Relaxed structures from a DFT study of interstitial H in amorphous In-Zn oxide (In:Zn = 2:1)

They can include metastable forms and reference structures, such as a clean host or a free molecule. Learned potentials proposed many of the starting structures, and made any amorphous part.

A periodic cell (HIn48O96Zn24, charge +1), relaxed in r2SCAN:
169
Lattice="13.0828 0 0 0 13.0828 0 0 0 13.0828" pbc="T T T"
In 8.287 7.686 0.012
Zn 9.685 3.75 0.163
O 5.033 11.434 0.197
O 10.506 1.923 0.431
O 6.063 7.946 0.389
O 5.447 1.191 0.62
O 0.355 3.022 0.622
O 0.077 7.883 0.564
O 3.271 8.918 0.788
O 8.046 12.974 0.783
O 3.054 3.256 0.852
O 11.026 5.005 0.924
O 8.103 9.68 0.935
O 0.39 11.079 0.982
O 2.303 0.161 1.052
O 8.102 2.952 1.131
O 10.315 7.857 1.128
In 6.038 9.946 1.144
O 10.681 10.784 1.128
O 5.377 5.3 1.243
Zn 4.218 12.891 1.399
Zn 1.779 1.93 1.587
O 8.022 6.286 1.639
O 1.214 5.399 1.916
In 3.361 5.11 2.004
In 6.973 1.171 2.072
In 7.069 4.383 2.164
Zn 10.151 1.643 2.323
In 12.678 4.106 2.263
Zn 1.794 11.777 2.261
In 5.857 7.14 2.364
Zn 0.341 7.177 2.372
In 9.688 9.444 2.442
In 10.053 6.208 2.472
In 12.019 11.531 2.456
O 3.463 10.932 2.637
In 3.047 8.86 2.959
O 11.204 3.043 3.141
O 3.871 6.942 3.059
O 6.027 9.176 3.086
O 5.112 0.13 3.193
O 11.131 0.129 3.295
O 0.969 2.251 3.375
O 6.308 2.757 3.446
O 12.062 6.038 3.403
O 1.05 8.585 3.454
O 8.607 1.134 3.594
O 8.632 10.868 3.636
O 3.674 3.858 3.695
O 9.069 4.837 3.832
O 6.363 5.697 3.832
O 0.532 11.98 3.767
O 9.228 7.873 3.931
O 11.373 9.922 3.854
Zn 4.67 1.662 4.329
In 4.498 11.458 4.325
In 12.867 0.852 4.417
Zn 0.225 9.976 4.465
In 9.525 12.49 4.536
Zn 2.163 3.12 4.664
In 7.337 9.69 4.74
In 8.022 6.367 4.831
In 10.415 3.65 4.933
In 4.931 4.751 5.016
O 3.635 9.383 5.006
In 7.515 2.214 5.108
In 12.934 6.099 5.308
Zn 10.493 8.832 5.265
O 6.05 11.046 5.624
O 11.505 1.952 5.655
O 6.687 7.895 5.745
O 1.123 4.308 5.762
O 3.16 12.047 5.757
O 5.943 1.165 5.893
O 3.455 2.152 5.871
In 4.6 7.936 6.14
O 6.385 3.884 6.235
O 11.576 4.745 6.284
O 11.57 7.635 6.312
O 8.901 9.547 6.327
O 0.502 10.315 6.344
O 10.889 12.211 6.3
O 8.409 12.948 6.338
O 0.62 0.753 6.426
O 9.043 2.822 6.378
O 4.044 5.978 6.389
O 1.235 7.051 6.464
O 8.661 6.048 6.74
In 2.599 10.286 6.762
In 12.876 3.01 6.941
In 2.629 0.491 7.008
Zn 12.741 12.035 6.974
In 6.291 12.546 7.035
In 10.167 1.057 7.197
Zn 0.062 8.476 7.179
In 2.226 5.45 7.427
In 5.181 2.472 7.503
In 8.057 7.997 7.528
In 9.266 11.268 7.578
In 7.969 4.243 7.741
In 10.789 6.124 7.732
O 3.706 8.833 7.753
O 4.601 0.424 8.105
O 11.595 2.013 8.429
O 3.882 3.847 8.458
O 0.981 3.889 8.453
O 2.471 11.57 8.459
O 7 2.555 8.624
O 7.247 11.533 8.602
O 6.471 8.41 8.737
O 9.876 4.454 8.759
O 0.772 8.978 8.85
O 9.455 7.26 8.915
O 12.659 12.199 8.947
O 12.453 6.188 8.975
O 10.191 10.081 8.994
O 9.695 12.937 8.956
O 1.953 1.077 9.1
Zn 2.392 2.894 9.355
O 2.569 6.347 9.373
O 7.308 5.208 9.627
In 3.704 8.222 9.718
In 13.001 1.079 9.764
In 1.044 10.76 9.82
Zn 10.571 3.061 9.902
Zn 12.931 4.596 9.942
In 3.523 12.798 9.868
Zn 8.02 12.929 9.964
Zn 6.794 7.008 10.118
In 6.702 10.036 10.136
In 0.613 7.393 10.196
In 11.014 11.543 10.246
In 4.083 4.975 10.26
Zn 9.167 5.459 10.348
In 9.987 8.495 10.457
In 7.166 3.167 10.635
O 4.665 9.947 10.563
O 12.297 2.98 10.777
O 4.96 6.802 10.794
O 7.8 8.418 11.119
O 4.609 0.751 11.209
O 2.713 3.549 11.153
O 2.176 8.638 11.213
O 7.54 1.205 11.258
O 9.202 3.573 11.309
O 11.96 8.122 11.251
O 2.353 11.698 11.327
O 12.754 10.929 11.354
O 7.415 11.568 11.394
O 5.448 3.891 11.503
O 0.265 5.664 11.625
O 12.911 0.558 11.769
O 9.676 6.591 11.8
O 10.177 10.083 11.765
O 10.204 12.84 11.789
H 11.063 0.01 12.183
Zn 6.161 13.005 12.224
In 3.495 10.234 12.286
In 4.27 2.431 12.433
Zn 8.907 1.232 12.626
Zn 12.182 2.142 12.575
Zn 0.923 12.329 12.601
In 1.599 4.456 12.731
Zn 4.897 6.506 12.748
In 11.652 6.568 12.687
In 12.1 9.668 12.867
In 8.954 11.319 12.923
O 3.004 6.051 13.001
Zn 1.969 7.715 13.018

A periodic cell (HIn48O96Zn24, charge +1), relaxed in HSE06:
169
Lattice="13.0828 0 0 0 13.0828 0 0 0 13.0828" pbc="T T T"
In 8.287 7.681 0.026
Zn 9.668 3.752 0.165
O 5.04 11.41 0.214
O 10.504 1.936 0.424
O 6.063 7.944 0.407
O 5.457 1.192 0.621
O 0.356 3.043 0.613
O 0.045 7.898 0.566
O 3.058 3.267 0.839
O 3.236 8.95 0.779
O 8.059 12.976 0.775
O 11.016 5.022 0.926
O 8.107 9.683 0.931
O 0.355 11.107 0.974
O 2.313 0.167 1.055
In 6.055 9.937 1.148
O 10.673 10.774 1.136
O 8.089 2.971 1.15
O 10.283 7.847 1.151
O 5.363 5.309 1.254
Zn 4.228 12.886 1.401
Zn 1.781 1.942 1.585
O 8.013 6.27 1.64
O 1.201 5.402 1.928
In 3.346 5.132 2.009
In 6.989 1.182 2.057
In 12.655 4.132 2.231
In 7.034 4.386 2.156
Zn 1.78 11.783 2.246
Zn 10.175 1.647 2.327
In 5.86 7.141 2.373
Zn 0.326 7.191 2.378
In 9.683 9.441 2.447
In 10.038 6.206 2.48
In 12.002 11.525 2.462
O 3.438 10.927 2.668
O 3.877 6.97 3.028
In 3.047 8.867 2.961
O 11.219 3.06 3.144
O 6.056 9.172 3.081
O 5.121 0.105 3.197
O 11.13 0.123 3.306
O 0.988 2.213 3.384
O 6.31 2.746 3.445
O 12.056 6.047 3.411
O 1.063 8.597 3.443
O 8.603 1.132 3.591
O 3.66 3.925 3.707
O 8.651 10.853 3.661
O 6.37 5.7 3.84
O 11.38 9.91 3.846
O 0.516 11.978 3.756
O 9.098 4.861 3.865
O 9.212 7.877 3.937
Zn 4.699 1.62 4.347
In 4.495 11.446 4.328
In 12.878 0.845 4.418
Zn 0.235 9.984 4.46
In 9.517 12.493 4.535
Zn 2.17 3.127 4.652
In 7.339 9.689 4.749
In 8.023 6.373 4.84
In 10.427 3.648 4.936
In 4.938 4.759 5.025
O 3.649 9.373 5.024
In 7.518 2.221 5.099
In 12.913 6.081 5.313
Zn 10.488 8.827 5.262
O 6.059 11.058 5.607
O 11.527 1.958 5.653
O 3.47 2.137 5.846
O 1.11 4.296 5.762
O 6.685 7.905 5.754
O 3.206 12.039 5.792
O 5.975 1.167 5.916
O 6.383 3.88 6.231
In 4.608 7.941 6.162
O 11.568 4.743 6.294
O 11.563 7.626 6.317
O 8.899 9.549 6.34
O 0.535 10.306 6.343
O 10.891 12.213 6.299
O 8.419 12.927 6.335
O 0.637 0.729 6.413
O 9.048 2.81 6.358
O 4.039 5.987 6.379
O 1.214 7.027 6.451
O 8.642 6.056 6.748
In 2.621 10.292 6.778
In 12.874 3.02 6.941
In 2.639 0.502 6.989
Zn 12.75 12.027 6.972
In 6.289 12.535 7.03
In 10.182 1.046 7.182
Zn 0.075 8.47 7.169
In 2.219 5.46 7.415
In 5.202 2.466 7.508
In 8.075 8.001 7.532
In 9.262 11.275 7.579
In 7.976 4.249 7.737
In 10.796 6.128 7.744
O 3.704 8.825 7.77
O 4.594 0.434 8.103
O 11.603 2.005 8.411
O 0.987 3.896 8.437
O 3.903 3.82 8.459
O 2.477 11.563 8.477
O 7.01 2.579 8.62
O 7.234 11.54 8.6
O 6.508 8.422 8.742
O 9.874 4.461 8.752
O 9.473 7.273 8.914
O 0.734 8.979 8.861
O 9.697 12.941 8.939
O 12.45 6.182 8.989
O 10.144 10.096 9.018
O 12.656 12.192 8.951
O 1.938 1.086 9.089
Zn 2.39 2.903 9.348
O 2.583 6.327 9.353
O 7.314 5.213 9.624
In 12.991 1.071 9.75
In 3.687 8.194 9.728
In 1.044 10.754 9.814
Zn 10.571 3.068 9.887
In 3.492 12.828 9.863
Zn 12.962 4.596 9.951
Zn 8.027 12.92 9.959
Zn 6.781 7.013 10.119
In 6.704 10.031 10.143
In 4.096 4.955 10.239
In 0.582 7.403 10.199
In 11.017 11.532 10.24
Zn 9.162 5.462 10.35
In 9.97 8.498 10.471
In 7.175 3.167 10.625
O 4.685 9.873 10.594
O 12.295 2.971 10.755
O 4.949 6.774 10.793
O 2.714 3.567 11.148
O 7.799 8.413 11.137
O 4.574 0.737 11.229
O 7.543 1.207 11.245
O 2.16 8.612 11.195
O 9.194 3.575 11.303
O 11.939 8.121 11.258
O 12.753 10.914 11.338
O 2.36 11.677 11.319
O 7.417 11.56 11.39
O 5.447 3.855 11.475
O 0.262 5.671 11.64
O 12.901 0.553 11.75
O 9.671 6.595 11.811
O 10.182 10.086 11.771
O 10.217 12.83 11.775
H 11.079 0.015 12.143
Zn 6.163 13.011 12.219
In 3.512 10.232 12.279
In 4.275 2.431 12.437
Zn 8.923 1.214 12.608
Zn 12.192 2.146 12.564
Zn 0.924 12.328 12.585
In 1.61 4.468 12.729
In 11.642 6.579 12.691
Zn 4.873 6.527 12.757
In 12.094 9.683 12.862
In 8.957 11.315 12.919
O 2.987 6.066 13.031
Zn 1.948 7.734 13.018

A periodic cell (HIn48O96Zn24, charge -1), relaxed in r2SCAN:
169
Lattice="13.0828 0 0 0 13.0828 0 0 0 13.0828" pbc="T T T"
In 8.29 7.715 0.078
Zn 9.688 3.718 0.214
O 4.991 11.42 0.251
O 6.029 7.92 0.417
O 10.499 1.892 0.469
O 0.2 7.665 0.525
O 0.299 2.927 0.6
O 5.38 1.294 0.715
O 7.772 12.993 0.681
O 3.207 8.923 0.812
O 3.015 3.245 0.873
O 11.016 5.016 0.946
O 0.468 11.245 0.923
O 2.35 0.199 1.044
O 8.052 9.688 0.951
O 8.086 2.996 1.164
O 10.231 7.881 1.202
In 6.01 9.94 1.203
O 5.401 5.245 1.33
Zn 4.245 12.921 1.423
Zn 1.76 1.919 1.623
O 10.139 11.44 1.571
O 7.987 6.303 1.702
H 11.911 9.568 1.663
O 1.218 5.313 1.936
In 3.369 5.06 2.032
In 6.985 1.224 2.08
In 12.644 4.068 2.234
Zn 1.833 11.801 2.248
In 7.13 4.393 2.297
In 12.011 11.535 2.326
Zn 10.231 1.539 2.359
Zn 0.361 7.129 2.374
In 5.837 7.126 2.397
In 9.679 9.569 2.448
In 10.041 6.258 2.51
O 3.462 10.903 2.673
O 3.823 6.928 3.038
In 2.992 8.848 2.982
O 11.13 3.085 3.107
O 5.986 9.145 3.143
O 5.099 0.128 3.241
O 11.249 0.149 3.386
O 0.976 2.221 3.414
O 12.062 6.029 3.409
O 8.653 1.036 3.527
O 0.991 8.548 3.504
O 6.387 2.737 3.573
O 3.71 3.804 3.725
O 8.495 10.83 3.732
O 0.539 11.914 3.721
O 9.059 4.886 3.862
O 6.349 5.727 3.92
O 9.217 7.912 3.997
O 11.243 10.108 4.027
In 4.501 11.456 4.346
Zn 4.69 1.66 4.374
Zn 0.134 10.011 4.44
In 12.946 0.771 4.476
In 9.629 12.357 4.485
Zn 2.172 3.107 4.686
In 7.293 9.662 4.845
In 10.421 3.674 4.923
In 8.03 6.406 4.893
O 3.611 9.343 5.018
In 4.984 4.653 5.068
In 7.614 1.96 5.167
In 12.936 6.136 5.301
Zn 10.452 8.873 5.329
O 11.561 1.989 5.636
O 5.983 11.015 5.707
O 3.11 12.034 5.731
O 1.13 4.328 5.754
O 6.674 7.889 5.841
O 3.449 2.143 5.912
O 5.917 1.129 5.955
In 4.568 7.884 6.128
O 8.426 13.074 6.197
O 6.4 3.85 6.322
O 11.572 4.786 6.281
O 11.579 7.658 6.329
O 0.502 10.298 6.343
O 9.066 2.862 6.364
O 4.032 5.925 6.372
O 10.89 12.188 6.355
O 0.633 0.682 6.476
O 1.256 7.053 6.461
O 8.914 9.573 6.468
O 8.672 6.084 6.81
In 2.599 10.265 6.75
In 12.873 3.068 6.925
In 2.663 0.458 7.034
Zn 12.736 11.989 7.024
In 10.194 1.092 7.143
In 6.375 12.518 7.082
Zn 0.086 8.48 7.176
In 2.227 5.443 7.429
In 5.235 2.449 7.571
In 8.06 8.013 7.63
O 3.709 8.803 7.747
In 9.367 11.292 7.722
In 7.994 4.249 7.765
In 10.809 6.166 7.766
O 4.65 0.39 8.147
O 11.627 2.068 8.395
O 1.03 3.855 8.449
O 2.517 11.556 8.447
O 3.93 3.83 8.505
O 7.337 11.428 8.553
O 7.037 2.598 8.688
O 9.908 4.489 8.786
O 6.443 8.376 8.815
O 0.812 8.956 8.847
O 9.665 0.009 8.855
O 12.529 6.143 8.941
O 9.55 7.371 8.973
O 12.679 12.176 8.993
O 2.008 1.051 9.106
O 10.238 10.261 9.29
Zn 2.445 2.864 9.358
O 2.601 6.336 9.368
In 13.032 1.099 9.674
O 7.362 5.247 9.68
In 3.768 8.215 9.717
In 1.087 10.752 9.794
Zn 10.583 3.06 9.916
Zn 12.957 4.543 9.934
In 3.594 12.773 9.892
In 6.709 10.061 10.136
Zn 6.827 7.023 10.22
In 0.653 7.365 10.19
Zn 8.29 12.954 10.21
In 4.067 4.98 10.297
Zn 9.22 5.498 10.382
In 10.036 8.592 10.591
O 4.662 9.967 10.558
In 11.178 11.667 10.57
In 7.195 3.223 10.697
O 12.315 2.93 10.784
O 4.978 6.793 10.837
O 2.716 3.518 11.165
O 7.84 8.463 11.168
O 2.233 8.581 11.212
O 4.607 0.757 11.271
O 7.503 1.291 11.329
O 9.254 3.62 11.338
O 12.02 8.062 11.264
O 2.405 11.689 11.305
O 12.897 10.778 11.399
O 7.327 11.562 11.4
O 12.875 0.435 11.627
O 5.452 3.953 11.561
O 0.286 5.589 11.596
O 9.839 12.8 11.621
O 9.692 6.626 11.845
O 10.342 10.029 12.111
In 3.506 10.215 12.302
Zn 6.191 13.055 12.299
Zn 12.138 1.946 12.544
In 4.275 2.454 12.46
Zn 1.017 12.397 12.554
Zn 8.936 1.182 12.656
In 11.678 6.501 12.666
In 1.572 4.391 12.752
Zn 4.983 6.366 12.778
In 8.909 11.363 12.944
O 3.062 5.944 12.988
Zn 2.079 7.612 12.989
In 12.305 9.548 12.956

A periodic cell (HIn48O96Zn24, charge -1), relaxed in HSE06:
169
Lattice="13.0828 0 0 0 13.0828 0 0 0 13.0828" pbc="T T T"
In 8.293 7.715 0.082
Zn 9.677 3.727 0.203
O 5.007 11.402 0.28
O 6.038 7.92 0.431
O 10.508 1.91 0.451
O 0.177 7.663 0.526
O 0.313 2.969 0.611
O 5.406 1.292 0.705
O 7.808 13.011 0.656
O 3.198 8.943 0.814
O 3.033 3.253 0.87
O 11.007 5.037 0.948
O 8.062 9.695 0.935
O 0.455 11.262 0.93
O 2.37 0.204 1.065
O 8.087 3.029 1.177
O 10.208 7.883 1.211
In 6.034 9.929 1.206
O 5.401 5.25 1.34
Zn 4.267 12.929 1.433
Zn 1.768 1.933 1.629
H 11.911 9.556 1.631
O 10.156 11.423 1.553
O 7.983 6.302 1.703
In 7.027 1.257 2.038
In 3.374 5.069 2.044
O 1.227 5.316 1.97
In 12.627 4.115 2.21
In 7.117 4.404 2.303
In 12.012 11.527 2.332
Zn 1.832 11.8 2.25
Zn 10.267 1.548 2.351
Zn 0.363 7.145 2.382
In 5.852 7.123 2.402
In 9.685 9.57 2.437
In 10.033 6.27 2.514
O 3.446 10.887 2.716
O 3.846 6.939 3.023
In 3.018 8.845 3.006
O 11.173 3.087 3.12
O 6.02 9.135 3.133
O 5.074 0.127 3.257
O 11.254 0.14 3.391
O 1.018 2.174 3.437
O 12.06 6.045 3.415
O 8.665 1.03 3.497
O 1.024 8.554 3.499
O 6.414 2.718 3.56
O 8.534 10.808 3.749
O 0.53 11.913 3.721
O 3.725 3.845 3.752
O 9.085 4.904 3.87
O 6.365 5.729 3.928
O 9.214 7.903 3.992
O 11.273 10.071 3.994
Zn 4.714 1.681 4.372
Zn 0.16 10.011 4.439
In 4.484 11.476 4.359
In 12.953 0.767 4.474
In 9.627 12.365 4.471
Zn 2.18 3.115 4.692
In 7.29 9.67 4.84
In 10.421 3.666 4.917
In 8.04 6.411 4.892
In 7.626 1.918 5.143
In 4.976 4.713 5.093
O 3.626 9.335 5.059
In 12.908 6.12 5.311
Zn 10.45 8.869 5.311
O 11.569 1.99 5.639
O 5.998 11.041 5.678
O 1.113 4.319 5.762
O 6.679 7.903 5.84
O 3.141 12.023 5.786
O 3.454 2.133 5.91
O 5.934 1.14 5.973
In 4.596 7.917 6.192
O 8.43 13.078 6.16
O 9.052 2.851 6.33
O 6.362 3.879 6.337
O 11.555 4.778 6.282
O 11.559 7.645 6.336
O 10.877 12.173 6.349
O 4.013 5.969 6.384
O 0.52 10.285 6.351
O 0.632 0.643 6.461
O 1.214 7.029 6.47
O 8.911 9.572 6.462
O 8.655 6.085 6.806
In 2.605 10.269 6.781
In 12.854 3.08 6.932
In 2.655 0.475 7.023
Zn 12.731 11.979 7.027
In 10.197 1.081 7.119
In 6.349 12.519 7.08
Zn 0.075 8.477 7.179
In 2.21 5.456 7.429
In 5.232 2.455 7.563
In 8.085 8.015 7.62
In 7.979 4.249 7.748
In 9.343 11.292 7.704
In 10.803 6.156 7.772
O 3.701 8.812 7.794
O 4.63 0.403 8.149
O 11.63 2.043 8.38
O 1.015 3.871 8.439
O 3.925 3.813 8.506
O 7.312 11.432 8.537
O 2.504 11.55 8.481
O 7.028 2.612 8.673
O 9.634 0.005 8.809
O 9.888 4.48 8.764
O 6.483 8.387 8.8
O 0.764 8.961 8.869
O 12.497 6.142 8.97
O 9.549 7.358 8.97
O 12.657 12.162 9.01
O 1.979 1.067 9.086
O 10.177 10.237 9.275
Zn 2.419 2.88 9.36
O 2.596 6.319 9.364
In 13.009 1.081 9.681
O 7.355 5.244 9.668
In 3.735 8.187 9.751
In 1.083 10.744 9.815
Zn 10.564 3.058 9.893
In 3.545 12.816 9.89
Zn 12.966 4.544 9.951
In 6.713 10.048 10.136
Zn 6.807 7.022 10.201
In 0.625 7.367 10.195
Zn 8.286 12.936 10.188
In 4.078 4.956 10.278
Zn 9.202 5.491 10.376
In 11.153 11.6 10.539
In 10.017 8.568 10.591
O 4.694 9.87 10.614
In 7.193 3.213 10.674
O 12.281 2.929 10.762
O 4.965 6.76 10.831
O 2.715 3.534 11.168
O 7.836 8.443 11.173
O 2.203 8.56 11.209
O 4.576 0.746 11.286
O 7.516 1.286 11.3
O 9.232 3.618 11.326
O 12.003 8.065 11.27
O 2.424 11.659 11.31
O 12.88 10.795 11.401
O 7.334 11.55 11.388
O 5.449 3.912 11.53
O 12.986 0.502 11.644
O 0.285 5.59 11.614
O 9.863 12.776 11.584
O 9.693 6.619 11.848
O 10.331 10.022 12.083
In 3.535 10.214 12.314
Zn 6.207 13.064 12.285
Zn 12.168 1.978 12.54
In 4.281 2.45 12.464
Zn 8.974 1.167 12.608
Zn 1.052 12.406 12.573
In 11.677 6.508 12.665
In 1.595 4.409 12.76
Zn 4.96 6.395 12.791
In 12.292 9.559 12.945
In 8.921 11.363 12.932
O 3.051 5.961 13.027
Zn 2.063 7.633 13.003

A periodic cell (HIn48O96Zn24, charge +1), relaxed in r2SCAN:
169
Lattice="13.0828 0 0 0 13.0828 0 0 0 13.0828" pbc="T T T"
In 8.298 7.712 0.016
Zn 9.698 3.687 0.173
O 4.965 11.427 0.272
O 10.499 1.858 0.428
O 6.053 7.983 0.399
O 0.326 2.923 0.587
O 0.094 7.795 0.588
O 5.415 1.178 0.666
O 3.212 8.893 0.817
O 3.042 3.23 0.87
O 11.018 4.986 0.919
O 8.116 12.978 0.861
O 8.123 9.68 0.953
O 2.269 0.123 1.078
O 0.379 11.036 1.069
O 8.117 2.977 1.179
O 10.37 7.886 1.153
In 6.077 9.988 1.165
O 10.661 10.835 1.187
O 5.39 5.323 1.254
Zn 4.187 12.886 1.462
Zn 1.766 1.899 1.596
O 8.036 6.332 1.646
O 1.201 5.334 1.888
In 3.366 5.101 1.994
In 6.99 1.196 2.059
In 12.663 4.043 2.224
In 7.087 4.422 2.175
Zn 10.121 1.603 2.323
Zn 1.788 11.748 2.311
Zn 0.35 7.11 2.394
In 5.847 7.178 2.374
In 10.069 6.221 2.464
In 9.683 9.461 2.469
In 12.005 11.561 2.503
O 3.444 10.903 2.691
In 3.015 8.841 2.986
O 11.142 3.052 3.089
O 3.861 6.936 3.057
O 6.041 9.208 3.113
O 5.115 0.095 3.231
O 11.128 0.146 3.37
O 0.962 2.24 3.389
O 6.281 2.774 3.437
O 12.065 5.982 3.422
O 1.022 8.52 3.511
O 8.591 1.138 3.626
O 3.658 3.891 3.702
O 8.611 10.871 3.66
O 9.061 4.872 3.828
O 6.37 5.734 3.839
O 0.531 11.967 3.816
O 11.361 9.949 3.899
O 9.241 7.895 3.961
Zn 4.696 1.609 4.37
In 4.516 11.421 4.359
In 12.908 0.825 4.463
Zn 0.208 9.954 4.488
In 9.5 12.484 4.549
Zn 2.175 3.117 4.66
In 8.03 6.391 4.849
In 7.344 9.71 4.791
In 10.46 3.725 4.892
In 4.936 4.765 5.005
O 3.643 9.361 5.031
In 7.507 2.289 5.083
In 12.971 6.114 5.31
Zn 10.495 8.842 5.3
O 11.576 2.034 5.614
O 6.045 11.039 5.705
O 1.16 4.315 5.776
O 6.706 7.915 5.774
O 3.146 12.037 5.753
O 6.001 1.176 5.927
O 3.476 2.139 5.87
O 6.4 3.912 6.226
In 4.621 7.938 6.181
O 9.068 2.885 6.322
O 11.604 4.769 6.293
O 11.601 7.644 6.315
O 4.075 5.977 6.407
O 8.936 9.588 6.392
O 0.503 10.31 6.368
O 10.92 12.269 6.38
O 8.437 12.893 6.366
O 0.63 0.733 6.475
O 1.268 7.048 6.482
O 8.675 6.07 6.762
In 2.602 10.28 6.769
In 2.657 0.479 7.014
In 10.204 1.176 7.048
In 12.913 3.044 6.953
Zn 12.762 12.017 7.057
In 6.357 12.557 7.094
Zn 0.093 8.468 7.187
In 2.259 5.443 7.442
In 5.204 2.479 7.509
In 8.065 8.018 7.551
In 9.335 11.318 7.647
In 10.82 6.144 7.746
In 7.984 4.271 7.754
O 3.702 8.831 7.776
O 4.636 0.408 8.119
O 11.625 2.002 8.412
O 1.026 3.866 8.472
O 3.912 3.851 8.472
O 2.474 11.557 8.469
O 7.001 2.609 8.627
O 6.459 8.395 8.748
O 7.331 11.54 8.69
O 9.435 0.325 8.845
O 9.9 4.483 8.775
O 9.539 7.375 8.882
O 0.764 8.955 8.871
O 12.492 6.137 8.978
O 12.659 12.158 9.043
O 2.001 1.065 9.094
O 10.202 10.327 9.201
Zn 2.447 2.875 9.364
O 2.588 6.329 9.39
H 10.063 0.491 9.562
In 13.061 1.073 9.735
O 7.35 5.225 9.653
In 3.713 8.201 9.733
Zn 10.623 3.087 9.897
In 1.104 10.707 9.86
In 3.546 12.769 9.876
Zn 12.972 4.548 9.959
Zn 6.812 7.005 10.14
In 0.618 7.363 10.208
In 6.674 10.012 10.157
Zn 8.014 12.81 10.21
In 4.091 4.97 10.293
Zn 9.188 5.439 10.392
In 10.023 8.544 10.477
O 4.637 9.939 10.572
In 11.228 11.542 10.61
In 7.179 3.146 10.651
O 12.338 2.907 10.788
O 4.98 6.801 10.814
O 7.832 8.43 11.113
O 4.564 0.756 11.235
O 2.726 3.529 11.166
O 2.187 8.602 11.22
O 9.232 3.542 11.304
O 11.972 8.067 11.262
O 2.386 11.683 11.345
O 7.435 1.212 11.359
O 9.772 12.757 11.416
O 5.463 3.894 11.521
O 12.92 10.736 11.502
O 0.275 5.613 11.63
O 7.222 11.468 11.554
O 12.853 0.374 11.682
O 9.671 6.596 11.815
O 10.253 10.004 11.921
In 3.495 10.202 12.322
Zn 6.065 12.99 12.267
In 4.285 2.438 12.454
Zn 8.961 1.142 12.575
Zn 12.167 1.932 12.561
Zn 0.932 12.255 12.638
In 1.585 4.399 12.745
In 11.655 6.51 12.666
Zn 4.906 6.516 12.764
In 8.948 11.331 12.913
O 3.015 6.006 12.992
Zn 1.975 7.664 13.016
In 12.106 9.561 13.026
